Relaxed surfaces of MoSeBr (F-43m)

Miller indices refer to the conventional cell with roughly a = 10.2 Å. A slab's termination, or an adsorbate's site, needn't be the most stable one. Unless it was free, the lattice is the bulk crystal's, which may come from another functional.

A (100) slab (12 Br, 12 Mo and 12 Se atoms), relaxed in r2SCAN+rVV10:
36
Lattice="7.0516 0 0 0 7.0516 0 0 0 27.3044" pbc="T T F"
Se 1.929 0 7.031
Se 5.123 0 7.031
Br 1.625 3.526 7.078
Br 5.426 3.526 7.078
Mo 0 1.419 7.583
Mo 0 5.633 7.583
Mo 1.425 0 9.49
Mo 5.626 0 9.49
Br 3.526 1.732 9.839
Br 3.526 5.32 9.839
Se 0 1.949 9.938
Se 0 5.102 9.938
Br 1.8 0 12.285
Br 5.252 0 12.285
Se 1.564 3.526 12.272
Se 5.488 3.526 12.272
Mo 3.526 2.12 12.646
Mo 3.526 4.932 12.646
Mo 2.12 3.526 14.659
Mo 4.932 3.526 14.659
Se 3.526 1.564 15.033
Br 0 1.8 15.02
Br 0 5.252 15.02
Se 3.526 5.488 15.033
Se 1.949 0 17.367
Se 5.102 0 17.367
Br 1.732 3.526 17.465
Br 5.32 3.526 17.465
Mo 0 1.425 17.814
Mo 0 5.626 17.814
Mo 1.419 0 19.721
Mo 5.633 0 19.721
Br 3.526 1.625 20.226
Br 3.526 5.426 20.226
Se 0 1.929 20.274
Se 0 5.123 20.274

A (210) slab (20 Br, 20 Mo and 20 Se atoms), relaxed in r2SCAN+rVV10:
60
Lattice="9.9725 0 0 -4.9863 11.1496 0 0 0 27.1918" pbc="T T F"
Se 6.583 6.104 7.141
Mo 4.255 6.366 7.801
Se 3.753 8.688 8.289
Br -1.28 8.543 8.355
Br 6.116 2.817 8.508
Mo 6.126 8.016 8.715
Br -3.621 10.562 9.432
Se 1.354 10.569 9.353
Se 3.501 4.855 9.513
Mo 5.991 5.345 9.497
Br -1.328 5.038 9.716
Mo -1.008 10.652 10.019
Mo 3.991 7.172 10.333
Se 3.509 1.812 10.636
Mo 5.926 1.345 10.828
Br 8.617 1.727 10.793
Br 1.28 7.279 10.751
Se 6.347 7.27 10.992
Se 1.335 3.827 11.709
Mo 1.015 9.84 11.714
Br 6.166 3.907 11.811
Br 3.73 9.436 11.874
Se -1.366 9.277 11.971
Mo -1.041 4.012 12.24
Mo 3.971 0.455 12.652
Br 3.684 6.185 12.951
Se -1.415 6.304 12.988
Br 1.268 0.548 13.125
Se 6.353 0.647 13.136
Mo 0.961 5.786 13.146
Mo 0.961 3.134 14.046
Se -3.619 8.272 14.055
Br 1.268 8.372 14.066
Se 8.558 2.616 14.204
Br 3.684 2.735 14.241
Mo 3.971 8.465 14.54
Mo -1.041 4.908 14.952
Se 3.62 10.792 15.221
Br -1.256 10.633 15.318
Br 6.166 5.012 15.38
Se 1.335 5.092 15.483
Mo -3.972 10.229 15.478
Se 6.347 1.65 16.2
Br 1.28 1.641 16.44
Br -1.356 7.192 16.398
Mo 5.926 7.575 16.364
Se 3.509 7.108 16.556
Mo 3.991 1.747 16.858
Mo 3.978 9.417 17.173
Br -1.328 3.882 17.476
Mo 5.991 3.575 17.695
Se 3.501 4.064 17.678
Se -3.633 9.5 17.839
Br 1.366 9.508 17.76
Mo 6.126 0.903 18.476
Br 6.116 6.103 18.684
Br 8.692 0.376 18.836
Se 3.753 0.231 18.903
Mo 4.255 2.553 19.39
Se 6.583 2.815 20.051

A (100) slab (20 Br, 20 Mo and 20 Se atoms), relaxed in r2SCAN+rVV10 with the first 24 atoms held:
60
Lattice="7.0516 0 0 0 7.0516 0 0 0 37.277" pbc="T T F"
Mo 2.125 3.526 14.643
Mo 4.926 3.526 14.643
Br 0 1.819 14.939
Br 0 5.232 14.939
Se 3.526 1.58 15.028
Se 3.526 5.472 15.028
Se 1.946 0 17.263
Se 5.106 0 17.263
Br 1.707 3.526 17.352
Br 5.345 3.526 17.352
Mo 0 1.401 17.648
Mo 0 5.651 17.648
Mo 1.401 0 19.629
Mo 5.651 0 19.629
Br 3.526 1.707 19.925
Br 3.526 5.345 19.925
Se 0 1.946 20.014
Se 0 5.106 20.014
Se 1.58 3.526 22.249
Se 5.472 3.526 22.249
Br 1.819 0 22.338
Br 5.232 0 22.338
Mo 3.526 2.125 22.634
Mo 3.526 4.926 22.634
Se 1.928 0 7.014
Se 5.124 0 7.014
Br 1.626 3.526 7.066
Br 5.426 3.526 7.066
Mo 0 1.42 7.569
Mo 0 5.632 7.569
Mo 1.425 0 9.475
Mo 5.627 0 9.475
Br 3.526 1.731 9.824
Br 3.526 5.32 9.824
Se 0 1.949 9.923
Se 0 5.103 9.923
Br 1.801 0 12.27
Br 5.251 0 12.27
Se 1.568 3.526 12.252
Se 5.484 3.526 12.252
Mo 3.526 2.119 12.633
Mo 3.526 4.933 12.633
Mo 2.119 3.526 24.644
Mo 4.933 3.526 24.644
Se 3.526 1.568 25.025
Br 0 1.801 25.007
Br 0 5.251 25.007
Se 3.526 5.484 25.025
Se 1.949 0 27.354
Se 5.103 0 27.354
Br 1.731 3.526 27.453
Br 5.32 3.526 27.453
Mo 0 1.425 27.802
Mo 0 5.627 27.802
Mo 1.42 0 29.708
Mo 5.632 0 29.708
Br 3.526 1.626 30.211
Br 3.526 5.426 30.211
Se 0 1.928 30.263
Se 0 5.124 30.263
